Relaxed point defects in HgCdTe2 (I-42d)

Each is one defect in a periodic cell, named by the atoms that it adds and removes. Nearby atoms may have rearranged, and its site needn't be the most stable one. Unless it was free, the lattice is the bulk crystal's, which may come from another functional.

One Te vacancy (Cd12Hg12Te23, charge +2), relaxed in r2SCAN+rVV10:
47
Lattice="3.2587 -9.7762 -6.5282 3.2587 9.7762 -6.5282 9.7762 -3.2587 6.5282" pbc="T T T"
Hg 6.542 -3.326 -9.861
Cd 10.141 -0.386 -9.381
Hg 6.143 3.657 -9.387
Te 4.816 -4.851 -8.192
Te 8.079 -1.692 -8.126
Te 4.854 1.571 -8.147
Cd 6.888 -6.131 -6.926
Hg 9.774 -3.299 -6.482
Hg 3.285 -3.144 -6.512
Cd 6.549 0.035 -6.511
Cd 12.997 -0.019 -6.496
Cd 6.495 6.48 -6.486
Hg 9.749 3.232 -6.442
Te 14.647 -4.895 -4.855
Te 4.901 -1.575 -4.896
Te 11.365 -1.611 -4.893
Te 8.149 1.604 -4.864
Te 4.905 4.821 -4.904
Te 8.152 -4.911 -4.809
Hg 9.866 -6.562 -3.274
Cd 6.496 -3.206 -3.301
Cd 12.976 -3.232 -3.3
Hg 3.22 0.059 -3.324
Hg 9.782 0.01 -3.203
Cd 6.547 3.239 -3.245
Te 11.359 -11.349 -1.686
Te 1.692 -1.684 -1.694
Te 8.173 -8.091 -1.598
Te 11.404 -4.875 -1.646
Te 4.955 -4.846 -1.595
Te 8.138 -1.65 -1.644
Te 4.914 1.569 -1.648
Te 11.428 1.663 -1.648
Te 8.145 4.896 -1.626
Hg 12.651 6.122 -0.434
Cd 9.748 -3.282 -0.034
Hg 6.614 0.021 0.013
Hg 12.997 0.006 -0.016
Cd 9.788 3.269 -0.019
Te 11.423 -8.133 1.549
Te 8.148 -4.879 1.623
Te 4.882 -1.606 1.56
Te 11.375 -1.646 1.573
Te 8.205 1.627 1.624
Cd 9.781 -6.531 3.193
Hg 6.477 -3.266 3.214
Cd 9.817 -0.038 3.218

One Te vacancy (Cd12Hg12Te23, charge -2), relaxed in r2SCAN+rVV10:
47
Lattice="3.2587 -9.7762 -6.5282 3.2587 9.7762 -6.5282 9.7762 -3.2587 6.5282" pbc="T T T"
Hg 6.326 -3.127 -9.993
Hg 7.708 1.879 -9.929
Cd 9.755 -0.037 -9.57
Te 4.764 -4.779 -8.26
Te 4.938 1.703 -8.336
Te 8.038 -1.733 -8.113
Cd 6.448 -6.462 -6.757
Cd 6.382 0.047 -6.594
Hg 4.454 -8.431 -6.487
Hg 9.693 -3.355 -6.459
Te 14.802 -4.591 -5.13
Te 4.832 -1.67 -4.952
Te 8.123 1.625 -4.974
Te 7.976 -5.016 -4.867
Te 11.361 -1.678 -4.885
Te 4.837 4.912 -4.924
Cd 13.09 -3.336 -3.279
Hg 3.122 -0.201 -3.251
Hg 9.722 -0.007 -3.274
Cd 6.513 3.272 -3.345
Hg 9.739 -6.598 -3.245
Cd 6.349 -3.324 -3.206
Te 4.651 -5.029 -1.775
Te 4.85 1.618 -1.748
Te 11.343 -4.879 -1.642
Te 8.047 -1.66 -1.643
Te 11.362 1.647 -1.64
Te 8.106 4.874 -1.641
Te 11.458 -11.459 -1.465
Te 8.138 -8.128 -1.488
Te 1.427 -1.529 -1.488
Cd 3.182 -3.258 -0.137
Hg 13.064 -0.064 -0.09
Hg 6.422 -6.269 -0.024
Cd 9.717 -3.245 0.023
Hg 6.432 0.037 0.003
Cd 9.861 -9.736 0.109
Hg 12.782 -6.627 0.101
Cd 9.86 3.378 0.06
Te 4.738 -1.574 1.632
Te 11.383 -1.623 1.634
Te 8.154 1.653 1.582
Te 8.121 -4.85 1.73
Te 11.569 -8.369 1.883
Cd 9.879 -6.565 3.252
Cd 9.659 -0.061 3.292
Hg 6.482 -3.094 3.358

One Te vacancy (Cd12Hg12Te23, charge +1, atomic moments summing to 0.6 μB), relaxed in r2SCAN+rVV10:
47
Lattice="3.2587 -9.7762 -6.5282 3.2587 9.7762 -6.5282 9.7762 -3.2587 6.5282" pbc="T T T"
Hg 6.505 -3.351 -9.842
Cd 10.175 -0.39 -9.38
Hg 6.154 3.669 -9.402
Te 4.87 1.58 -8.158
Te 4.803 -4.895 -8.144
Te 8.1 -1.677 -8.143
Cd 6.862 -6.165 -6.869
Hg 9.773 -3.293 -6.497
Hg 3.292 -3.142 -6.504
Cd 12.977 -0.026 -6.501
Cd 6.582 0.052 -6.53
Hg 9.746 3.226 -6.46
Cd 6.487 6.459 -6.495
Te 4.942 -1.557 -4.924
Te 11.368 -1.618 -4.879
Te 4.904 4.817 -4.891
Te 8.165 -4.891 -4.808
Te 14.646 -4.898 -4.825
Te 8.15 1.612 -4.838
Hg 9.87 -6.579 -3.287
Cd 12.972 -3.252 -3.285
Cd 6.491 -3.201 -3.309
Hg 3.215 0.028 -3.339
Hg 9.771 -0.002 -3.195
Cd 6.529 3.229 -3.229
Te 11.335 -11.302 -1.7
Te 1.723 -1.689 -1.686
Te 11.439 1.679 -1.665
Te 8.183 -8.084 -1.599
Te 11.388 -4.877 -1.624
Te 4.963 -4.835 -1.602
Te 8.13 -1.661 -1.624
Te 4.893 1.566 -1.631
Te 8.149 4.903 -1.635
Hg 12.572 6.067 -0.514
Cd 9.747 -3.28 -0.009
Hg 6.613 0.032 0.02
Hg 12.998 0.013 -0.032
Cd 9.813 3.293 -0.033
Te 11.409 -8.135 1.544
Te 4.877 -1.616 1.548
Te 8.147 -4.872 1.644
Te 11.387 -1.625 1.576
Te 8.237 1.648 1.596
Cd 9.802 -6.511 3.196
Hg 6.479 -3.249 3.214
Cd 9.803 -0.034 3.212

One Te vacancy (Cd12Hg12Te23, charge -1, atomic moments summing to 0.6 μB), relaxed in r2SCAN+rVV10:
47
Lattice="3.2587 -9.7762 -6.5282 3.2587 9.7762 -6.5282 9.7762 -3.2587 6.5282" pbc="T T T"
Hg 7.508 1.963 -10.064
Hg 6.32 -3.172 -9.969
Cd 9.742 -0.034 -9.581
Te 4.968 1.681 -8.336
Te 4.743 -4.814 -8.221
Te 8.028 -1.708 -8.132
Cd 6.411 -6.501 -6.736
Cd 6.393 0.038 -6.561
Hg 3.318 3.263 -6.609
Hg 9.712 -3.326 -6.471
Hg 4.278 -8.606 -6.405
Te 14.833 -4.616 -5.121
Te 7.983 -5.009 -4.903
Te 4.842 -1.688 -4.948
Te 11.382 -1.673 -4.884
Te 8.109 1.626 -4.932
Te 4.875 4.924 -4.911
Hg 9.73 -6.576 -3.259
Cd 13.108 -3.352 -3.294
Hg 3.143 -0.185 -3.287
Hg 9.737 -0.018 -3.275
Cd 6.49 3.264 -3.291
Cd 6.374 -3.347 -3.214
Te 4.663 -5.055 -1.796
Te 11.353 -4.881 -1.654
Te 8.051 -1.661 -1.653
Te 4.818 1.591 -1.705
Te 11.374 1.651 -1.647
Te 8.121 4.88 -1.632
Te 11.471 -11.397 -1.479
Te 8.106 -8.114 -1.519
Te 1.485 -1.501 -1.469
Cd 3.239 -3.259 -0.116
Hg 6.39 -6.295 0.01
Cd 9.735 -3.23 -0.002
Hg 6.466 0.026 0.009
Cd 9.84 -9.694 0.124
Hg 12.766 -6.603 0.114
Cd 9.874 3.377 0.052
Te 11.42 -1.618 1.599
Te 8.158 1.672 1.573
Te 8.138 -4.844 1.702
Te 4.775 -1.57 1.651
Te 11.56 -8.346 1.903
Cd 9.682 -0.045 3.233
Cd 9.86 -6.529 3.264
Hg 6.514 -3.139 3.358

One interstitial Te atom (Cd12Hg12Te25, charge -2), loosely relaxed in r2SCAN+rVV10:
49
Lattice="3.2587 -9.7762 -6.5282 3.2587 9.7762 -6.5282 9.7762 -3.2587 6.5282" pbc="T T T"
Hg 6.539 3.184 -9.821
Te 7.923 -1.601 -8.358
Te 4.968 -4.764 -8.209
Te 4.625 1.861 -8.149
Cd 6.109 -0.066 -6.785
Cd 6.589 -6.488 -6.682
Hg 9.428 -3.221 -6.727
Hg 16.106 -3.182 -6.519
Hg 9.629 3.226 -6.46
Hg 3.268 -3.389 -6.446
Cd 6.37 6.308 -6.362
Hg 3.806 3.092 -5.787
Te 8.184 1.097 -5.319
Te 11.386 -1.768 -5.223
Te 4.947 -8.093 -5.007
Te 8.117 -4.902 -4.889
Te 4.769 -1.615 -4.839
Te 5.837 4.421 -4.379
Te 14.706 -4.218 -4.348
Hg 3.61 6.37 -3.682
Hg 9.834 -0.46 -3.433
Cd 6.472 -9.758 -3.291
Hg 9.795 -6.599 -3.301
Cd 6.452 -3.281 -3.295
Cd 12.733 3.157 -3.227
Hg 9.659 6.534 -3.169
Cd 12.59 -3.011 -3.058
Cd 7.702 2.714 -3.04
Hg 3.16 -0.131 -2.867
Te 10.481 1.867 -2.156
Te 11.437 -11.279 -1.763
Te 5.049 1.716 -1.786
Te 8.09 -8.121 -1.662
Te 4.818 -4.884 -1.651
Te 8.04 -1.671 -1.613
Te 11.301 -4.947 -1.527
Te 1.438 -1.804 -1.467
Te 8.222 4.97 -1.328
Cd 9.791 -9.723 -0.08
Cd 9.717 -3.207 0.043
Hg 6.388 0.097 0.042
Te 12.338 2.347 0.443
Cd 9.906 3.815 0.627
Te 8.024 -4.827 1.612
Te 4.815 -1.648 1.608
Te 8.21 1.681 1.572
Te 11.28 -8.167 1.724
Te 11.458 -1.774 1.766
Cd 9.926 0.116 3.189

One interstitial Te atom (Cd12Hg12Te25, charge -1, atomic moments summing to 0.6 μB), relaxed in r2SCAN+rVV10:
49
Lattice="3.2587 -9.7762 -6.5282 3.2587 9.7762 -6.5282 9.7762 -3.2587 6.5282" pbc="T T T"
Hg 6.541 -3.457 -10.257
Cd 9.719 -0.036 -9.738
Te 7.936 -1.68 -8.32
Te 4.955 -4.838 -8.195
Te 4.764 1.815 -8.091
Hg 9.561 -3.268 -6.785
Cd 6.36 -0.02 -6.7
Cd 6.539 -6.454 -6.531
Hg 3.339 -3.286 -6.506
Hg 16.197 -3.216 -6.533
Cd 6.465 6.4 -6.452
Hg 9.702 3.32 -6.436
Hg 3.668 3.064 -5.854
Te 11.434 -1.821 -5.136
Te 8.191 1.376 -5.079
Te 4.94 -8.146 -4.934
Te 8.168 -4.869 -4.877
Te 4.866 -1.586 -4.865
Te 5.523 4.652 -4.484
Te 14.718 -4.357 -4.438
Hg 9.823 -0.408 -3.451
Hg 3.315 -6.579 -3.268
Cd 6.51 -3.254 -3.289
Hg 9.684 -6.593 -3.205
Hg 9.701 6.446 -3.191
Cd 12.744 -3.026 -2.988
Hg 3.175 -0.236 -2.991
Cd 7.074 2.821 -2.981
Te 10.701 2.006 -2.399
Te 11.388 -11.375 -1.693
Te 4.874 -4.866 -1.658
Te 8.056 -8.168 -1.564
Te 8.07 -1.588 -1.619
Te 4.879 1.619 -1.627
Te 11.324 -4.932 -1.545
Te 1.45 -1.823 -1.512
Te 8.243 4.837 -1.407
Cd 9.792 -9.76 -0.015
Cd 9.794 -3.12 -0.04
Hg 6.429 0.056 0.11
Te 12.142 2.255 0.084
Cd 9.779 3.715 0.668
Te 8.118 -4.734 1.544
Te 11.439 -8.187 1.619
Te 4.84 -1.665 1.676
Te 8.139 1.652 1.711
Te 11.433 -1.766 1.815
Cd 9.701 -6.534 3.054
Cd 9.84 0.036 3.29

One interstitial Hg atom (Cd12Hg13Te24, charge +2), relaxed in r2SCAN+rVV10:
49
Lattice="3.2587 -9.7762 -6.5282 3.2587 9.7762 -6.5282 9.7762 -3.2587 6.5282" pbc="T T T"
Hg 6.527 -0.004 -13.019
Hg 6.514 -3.262 -9.83
Cd 9.743 0.013 -9.778
Hg 6.489 3.246 -9.81
Te 4.875 -4.843 -8.172
Te 8.107 -1.623 -8.19
Te 4.898 1.62 -8.16
Hg 3.309 3.276 -6.555
Cd 6.536 6.462 -6.553
Cd 6.415 -6.506 -6.541
Hg 9.772 -3.084 -6.519
Cd 6.534 0.027 -6.545
Cd 13.01 0.042 -6.506
Hg 9.756 3.246 -6.522
Te 4.885 -8.146 -4.886
Te 14.659 -4.882 -4.888
Te 8.106 -4.847 -4.859
Te 4.928 -1.649 -4.949
Te 11.45 -1.625 -4.865
Te 8.156 1.604 -4.894
Te 4.892 4.897 -4.902
Hg 3.071 -0.198 -3.48
Cd 6.528 3.257 -3.35
Cd 13.069 -3.257 -3.256
Hg 9.818 0.025 -3.285
Cd 13.07 3.257 -3.218
Hg 9.774 -6.489 -3.092
Cd 6.414 -3.152 -3.129
Te 4.814 1.568 -1.692
Te 8.207 4.953 -1.68
Te 11.379 -11.408 -1.567
Te 8.114 -8.173 -1.623
Te 4.885 -4.929 -1.645
Te 11.441 -4.84 -1.606
Te 1.638 -1.636 -1.583
Te 8.207 -1.629 -1.644
Te 11.426 1.621 -1.635
Hg 6.516 3.259 -0.061
Hg 12.992 -6.541 0.02
Cd 9.766 -3.28 0.023
Hg 6.52 -0.135 0.005
Cd 9.865 3.251 -0.008
Te 11.388 -8.145 1.648
Te 8.179 -4.951 1.625
Te 4.815 -1.635 1.639
Te 11.393 -1.589 1.588
Te 8.184 1.597 1.694
Hg 6.724 -3.078 3.046
Cd 9.864 -0.118 3.4

One interstitial Hg atom (Cd12Hg13Te24, charge +1, atomic moments summing to 0.6 μB), relaxed in r2SCAN+rVV10:
49
Lattice="3.2587 -9.7762 -6.5282 3.2587 9.7762 -6.5282 9.7762 -3.2587 6.5282" pbc="T T T"
Hg 6.524 -0.013 -13.018
Hg 6.509 -3.261 -9.813
Cd 9.757 0.009 -9.779
Hg 6.501 3.249 -9.807
Te 8.122 -1.621 -8.176
Te 4.894 1.621 -8.158
Te 4.923 -4.874 -8.134
Cd 6.504 -6.53 -6.523
Hg 9.779 -3.157 -6.525
Cd 6.53 0.021 -6.534
Hg 3.29 3.274 -6.538
Hg 9.769 3.256 -6.517
Cd 6.518 6.488 -6.532
Te 4.898 -8.144 -4.89
Te 14.647 -4.9 -4.893
Te 4.912 -1.651 -4.944
Te 11.445 -1.63 -4.879
Te 8.151 1.619 -4.888
Te 4.894 4.892 -4.887
Te 8.065 -4.794 -4.807
Hg 3.1 -0.168 -3.43
Cd 13.06 -3.264 -3.255
Hg 9.807 0.013 -3.284
Cd 6.529 3.262 -3.292
Hg 9.775 -6.508 -3.184
Cd 13.029 3.246 -3.238
Cd 6.412 -3.161 -3.137
Te 4.774 1.524 -1.755
Te 8.258 5.011 -1.741
Te 11.417 -11.393 -1.572
Te 8.127 -8.163 -1.628
Te 4.865 -4.914 -1.618
Te 11.431 -4.875 -1.63
Te 1.605 -1.665 -1.597
Te 8.177 -1.605 -1.637
Te 11.398 1.625 -1.621
Hg 6.521 3.265 -0.06
Cd 9.765 -9.748 0.011
Hg 13.012 -6.545 0.006
Cd 9.774 -3.268 -0.026
Hg 6.504 -0.054 -0.012
Cd 9.791 3.261 -0.007
Te 11.388 -8.145 1.646
Te 8.189 -4.912 1.605
Te 4.838 -1.607 1.616
Te 11.387 -1.616 1.582
Te 8.228 1.538 1.729
Hg 6.679 -3.103 3.102
Cd 9.891 -0.095 3.388

Hg in place of one Te atom (Cd12Hg13Te23, charge +2), loosely relaxed in r2SCAN+rVV10:
48
Lattice="3.2587 -9.7762 -6.5282 3.2587 9.7762 -6.5282 9.7762 -3.2587 6.5282" pbc="T T T"
Hg 6.553 -3.32 -9.811
Cd 9.913 -0.223 -9.552
Hg 6.198 3.536 -9.463
Te 4.804 -4.878 -8.168
Te 8.103 -1.72 -8.076
Te 4.84 1.552 -8.116
Cd 6.799 -6.213 -6.829
Hg 3.286 -3.135 -6.5
Cd 6.541 0.007 -6.495
Cd 12.951 -0.029 -6.497
Cd 6.518 6.459 -6.508
Hg 9.798 -3.353 -6.416
Hg 9.771 3.223 -6.42
Te 4.885 -1.574 -4.86
Te 11.347 -1.607 -4.858
Te 8.13 1.609 -4.853
Te 4.912 4.839 -4.887
Te 8.124 -4.959 -4.779
Te 14.647 -4.901 -4.837
Hg 4.512 -8.482 -4.547
Cd 6.485 -3.219 -3.288
Cd 12.962 -3.242 -3.276
Hg 3.203 0.076 -3.304
Hg 9.686 6.528 -3.296
Hg 9.862 -6.604 -3.238
Hg 9.735 0.012 -3.173
Cd 6.504 3.215 -3.221
Te 11.352 -11.349 -1.658
Te 1.688 -1.679 -1.664
Te 11.436 1.649 -1.65
Te 8.121 -8.126 -1.617
Te 4.95 -4.903 -1.621
Te 11.381 -4.884 -1.625
Te 8.119 -1.668 -1.621
Te 4.882 1.561 -1.599
Te 8.129 4.876 -1.621
Hg 12.709 6.186 -0.362
Cd 9.73 -3.296 -0.006
Hg 6.618 0.014 0.038
Hg 12.99 0.029 0.023
Cd 9.802 3.264 -0.039
Te 11.429 -8.175 1.544
Te 4.837 -1.585 1.573
Te 11.36 -1.644 1.576
Te 8.214 1.64 1.621
Te 8.132 -4.877 1.676
Cd 9.798 -6.546 3.207
Cd 9.793 -0.038 3.225

Hg in place of one Te atom (Cd12Hg13Te23, charge -2), relaxed in r2SCAN+rVV10:
48
Lattice="3.2587 -9.7762 -6.5282 3.2587 9.7762 -6.5282 9.7762 -3.2587 6.5282" pbc="T T T"
Hg 7.283 0.777 -10.398
Hg 6.347 -3.095 -9.945
Cd 9.794 -0.243 -9.515
Te 4.741 -4.774 -8.302
Te 5.008 1.695 -8.279
Te 8.081 -1.851 -7.984
Hg 4.448 -8.645 -6.824
Cd 6.277 -6.482 -6.637
Cd 6.387 -0.034 -6.555
Cd 6.362 6.515 -6.568
Hg 3.289 3.093 -6.548
Hg 9.65 3.354 -6.455
Hg 9.867 -3.377 -6.319
Te 14.749 -4.615 -5.091
Te 8.053 -4.956 -4.893
Te 4.834 -1.741 -4.898
Te 8.061 1.572 -4.882
Te 4.794 4.871 -4.865
Te 11.435 -1.611 -4.825
Hg 4.652 -6.147 -4.368
Hg 9.725 -6.542 -3.264
Cd 13.06 3.118 -3.315
Cd 6.454 3.245 -3.263
Cd 13.097 -3.312 -3.196
Hg 3.174 -0.241 -3.174
Hg 9.735 0 -3.211
Hg 9.699 6.588 -3.223
Cd 6.431 -3.34 -3.149
Te 8.036 -8.127 -1.596
Te 4.72 -4.935 -1.574
Te 11.334 -4.884 -1.613
Te 1.391 -1.674 -1.568
Te 8.073 -1.648 -1.583
Te 4.779 1.637 -1.645
Te 11.391 1.593 -1.57
Te 8.119 4.831 -1.624
Te 11.385 -11.511 -1.543
Cd 9.764 -9.766 -0.058
Hg 6.442 0.07 0.011
Hg 12.806 -6.657 0.085
Cd 9.714 -3.272 0.064
Cd 9.859 3.337 0.063
Te 4.765 -1.615 1.614
Te 8.147 1.655 1.613
Te 8.108 -4.918 1.714
Te 11.381 -1.689 1.703
Te 11.425 -8.416 1.762
Cd 9.639 -0.081 3.294

Hg in place of one Te atom (Cd12Hg13Te23, charge -4), relaxed in r2SCAN+rVV10:
48
Lattice="3.2587 -9.7762 -6.5282 3.2587 9.7762 -6.5282 9.7762 -3.2587 6.5282" pbc="T T T"
Hg 6.959 0.99 -10.518
Hg 6.173 -3.075 -9.776
Te 8.2 -1.537 -8.293
Te 4.918 1.752 -8.231
Te 4.99 -4.969 -8.122
Hg 4.32 -8.41 -6.917
Cd 6.432 -0.023 -6.639
Cd 6.422 6.468 -6.59
Hg 9.632 -3.185 -6.484
Cd 13.024 0.019 -6.467
Hg 3.243 3.098 -6.445
Cd 6.761 -7.708 -5.623
Te 14.657 -4.686 -5.099
Te 8.044 -4.968 -5.006
Te 4.877 -1.743 -4.964
Te 8.063 1.617 -4.923
Te 11.369 -1.631 -4.835
Te 4.743 4.944 -4.842
Hg 4.634 -6.025 -4.67
Cd 6.548 -9.479 -3.534
Cd 6.423 3.278 -3.307
Hg 9.665 -6.424 -3.228
Cd 6.446 -3.404 -3.216
Cd 13.083 -3.282 -3.216
Hg 3.252 -0.261 -3.173
Hg 9.732 0.064 -3.234
Cd 13.053 3.18 -3.208
Hg 9.714 6.484 -3.187
Te 4.869 1.578 -1.668
Te 11.311 -11.445 -1.576
Te 4.723 -4.993 -1.643
Te 11.412 -4.898 -1.583
Te 8.153 -1.736 -1.647
Te 8.039 4.84 -1.593
Te 8.134 -8.126 -1.527
Te 1.448 -1.624 -1.513
Te 11.344 1.622 -1.522
Hg 12.911 -6.794 -0.015
Hg 6.456 -6.398 0.001
Hg 6.442 -0.13 -0.038
Cd 9.785 -3.283 0.086
Cd 9.709 3.294 0.118
Te 4.833 -1.764 1.636
Te 8.033 1.602 1.642
Te 8.149 -4.926 1.712
Te 11.379 -8.317 1.822
Te 11.34 -1.677 1.806
Cd 9.663 0.073 3.379

Hg in place of one Te atom (Cd12Hg13Te23, charge +1, atomic moments summing to 0.5 μB), relaxed in r2SCAN+rVV10:
48
Lattice="3.2587 -9.7762 -6.5282 3.2587 9.7762 -6.5282 9.7762 -3.2587 6.5282" pbc="T T T"
Hg 6.38 -3.276 -9.871
Cd 9.863 -0.091 -9.529
Hg 6.36 3.456 -9.43
Te 4.772 -4.93 -8.163
Te 8.074 -1.731 -8.152
Te 4.821 1.533 -8.156
Cd 6.729 -6.298 -6.794
Hg 3.456 -9.563 -6.593
Hg 9.763 -3.322 -6.463
Hg 3.246 -3.211 -6.472
Cd 13.011 -0.081 -6.516
Cd 6.532 -0.02 -6.549
Cd 6.449 6.506 -6.507
Hg 9.781 3.228 -6.411
Te 14.692 -4.829 -4.993
Te 4.891 -1.604 -4.897
Te 11.349 -1.642 -4.866
Te 8.111 1.582 -4.875
Te 4.867 4.857 -4.866
Te 8.11 -4.975 -4.802
Hg 4.81 -8.19 -4.54
Cd 12.998 -3.337 -3.337
Cd 6.484 -3.236 -3.297
Hg 3.137 -0.066 -3.279
Cd 6.475 3.194 -3.256
Hg 9.636 6.523 -3.298
Hg 9.866 -6.608 -3.246
Hg 9.722 -0.027 -3.196
Te 11.309 -11.434 -1.691
Te 1.586 -1.732 -1.672
Te 11.412 1.612 -1.656
Te 8.18 -8.116 -1.552
Te 11.387 -4.893 -1.617
Te 8.091 -1.673 -1.602
Te 4.842 1.524 -1.636
Te 8.082 4.842 -1.633
Te 4.963 -4.841 -1.537
Cd 9.737 -3.288 0.002
Hg 13.014 0.008 0.015
Cd 9.815 3.284 -0.049
Hg 6.54 -0.003 0.066
Te 11.457 -8.257 1.607
Te 11.376 -1.651 1.605
Te 4.76 -1.56 1.612
Te 8.208 1.64 1.59
Te 8.13 -4.872 1.685
Cd 9.777 -6.598 3.186
Cd 9.714 -0.083 3.237

Hg in place of one Te atom (Cd12Hg13Te23, charge -1, atomic moments summing to 0.6 μB), relaxed in r2SCAN+rVV10:
48
Lattice="3.2587 -9.7762 -6.5282 3.2587 9.7762 -6.5282 9.7762 -3.2587 6.5282" pbc="T T T"
Hg 7.272 0.639 -10.277
Hg 6.355 -3.136 -9.94
Cd 9.856 -0.327 -9.488
Te 4.761 -4.796 -8.27
Te 4.996 1.727 -8.302
Te 8.069 -1.867 -7.969
Hg 4.368 -8.648 -6.722
Cd 6.247 -6.513 -6.567
Cd 6.394 0.012 -6.579
Hg 3.287 3.128 -6.557
Cd 6.418 6.481 -6.573
Cd 13.025 -0.036 -6.514
Hg 9.647 3.324 -6.501
Hg 9.799 -3.444 -6.337
Te 14.764 -4.639 -5.078
Te 4.841 -1.706 -4.941
Te 8.062 1.594 -4.888
Te 4.822 4.873 -4.883
Te 7.982 -5.012 -4.849
Te 11.393 -1.674 -4.833
Hg 4.376 -6.268 -4.379
Hg 3.218 -0.159 -3.257
Hg 9.757 0.015 -3.251
Hg 9.71 -6.585 -3.247
Cd 6.45 -3.259 -3.179
Cd 13.109 -3.309 -3.205
Cd 13.069 3.227 -3.222
Cd 6.458 3.252 -3.249
Hg 9.769 6.529 -3.212
Te 4.757 -4.964 -1.702
Te 11.301 -4.854 -1.656
Te 8.062 -8.182 -1.573
Te 8.078 -1.597 -1.596
Te 11.402 1.615 -1.589
Te 4.755 1.669 -1.626
Te 8.13 4.834 -1.609
Te 11.421 -11.502 -1.511
Te 1.511 -1.571 -1.526
Hg 12.813 -6.575 0.002
Cd 9.712 -3.236 0.043
Hg 6.428 0.09 0.006
Cd 9.858 3.322 0.069
Te 4.824 -1.66 1.611
Te 8.14 1.656 1.616
Te 11.421 -8.297 1.74
Te 8.127 -4.932 1.665
Te 11.372 -1.651 1.681
Cd 9.639 -0.059 3.299

Hg in place of one Te atom (Cd12Hg13Te23, charge -3, atomic moments summing to 0.5 μB), relaxed in r2SCAN+rVV10:
48
Lattice="3.2587 -9.7762 -6.5282 3.2587 9.7762 -6.5282 9.7762 -3.2587 6.5282" pbc="T T T"
Hg 6.898 0.734 -10.592
Hg 6.3 -3.1 -9.71
Te 8.261 -1.542 -8.275
Te 4.981 1.736 -8.259
Te 4.964 -4.965 -8.079
Hg 4.33 -8.678 -6.917
Cd 6.444 -0.066 -6.653
Cd 12.972 -0.029 -6.566
Hg 9.644 -3.242 -6.522
Hg 3.276 3.063 -6.489
Hg 9.722 3.294 -6.509
Cd 6.352 6.536 -6.485
Cd 6.372 -6.952 -6.125
Te 14.67 -4.802 -5.053
Te 8.105 -4.936 -4.88
Te 4.899 -1.736 -4.927
Te 11.396 -1.701 -4.865
Te 8.073 1.564 -4.922
Te 4.748 4.896 -4.824
Hg 4.513 -6.174 -4.2
Cd 6.433 -9.274 -3.72
Hg 9.801 0.017 -3.285
Cd 6.456 3.241 -3.312
Cd 13.013 3.152 -3.295
Hg 9.756 -6.457 -3.172
Cd 6.494 -3.324 -3.155
Cd 13.122 -3.305 -3.214
Hg 9.623 6.563 -3.227
Hg 3.296 -0.23 -3.134
Te 11.328 -11.512 -1.576
Te 8.062 -8.152 -1.635
Te 1.451 -1.691 -1.598
Te 8.183 -1.666 -1.6
Te 4.867 1.619 -1.611
Te 11.379 1.587 -1.557
Te 8.061 4.816 -1.61
Te 11.447 -4.883 -1.543
Te 4.784 -4.846 -1.502
Hg 6.476 -0.053 -0.002
Hg 12.926 -6.76 0.056
Cd 9.783 -3.277 0.104
Cd 9.731 3.236 0.063
Te 4.753 -1.589 1.64
Te 11.354 -8.373 1.747
Te 8.092 -4.897 1.701
Te 8.095 1.601 1.692
Te 11.386 -1.687 1.8
Cd 9.694 -0.001 3.401

Cd in place of one Te atom (Cd13Hg12Te23, charge +2), relaxed in r2SCAN+rVV10:
48
Lattice="3.2587 -9.7762 -6.5282 3.2587 9.7762 -6.5282 9.7762 -3.2587 6.5282" pbc="T T T"
Hg 6.571 -3.308 -9.787
Cd 9.819 -0.128 -9.652
Hg 6.279 3.482 -9.534
Te 4.813 -4.874 -8.17
Te 8.137 -1.709 -8.073
Te 4.84 1.575 -8.11
Cd 6.793 -6.222 -6.821
Hg 3.286 -3.147 -6.498
Cd 6.543 -0.002 -6.506
Cd 12.957 -0.023 -6.51
Cd 6.541 6.476 -6.507
Hg 9.824 -3.355 -6.401
Hg 9.791 3.225 -6.434
Te 4.887 -1.578 -4.868
Te 11.366 -1.609 -4.852
Te 8.134 1.611 -4.864
Te 4.922 4.864 -4.887
Te 8.128 -4.946 -4.78
Te 14.659 -4.901 -4.835
Cd 4.248 -8.64 -4.427
Cd 6.478 -3.223 -3.286
Cd 12.97 -3.248 -3.26
Hg 3.214 0.064 -3.294
Hg 9.685 6.523 -3.304
Hg 9.85 -6.605 -3.237
Hg 9.728 0.005 -3.186
Cd 6.511 3.218 -3.237
Te 11.35 -11.355 -1.668
Te 1.689 -1.682 -1.66
Te 11.426 1.649 -1.655
Te 8.115 -8.146 -1.635
Te 4.946 -4.902 -1.612
Te 11.385 -4.893 -1.627
Te 8.116 -1.669 -1.621
Te 4.897 1.563 -1.605
Te 8.127 4.877 -1.627
Hg 12.755 6.237 -0.332
Cd 9.74 -3.29 -0.015
Hg 6.617 0.011 0.048
Hg 12.985 0.068 0.044
Cd 9.799 3.27 -0.044
Te 11.427 -8.171 1.554
Te 4.843 -1.572 1.591
Te 11.379 -1.648 1.579
Te 8.222 1.639 1.628
Te 8.142 -4.873 1.669
Cd 9.798 -6.544 3.212
Cd 9.81 -0.044 3.229
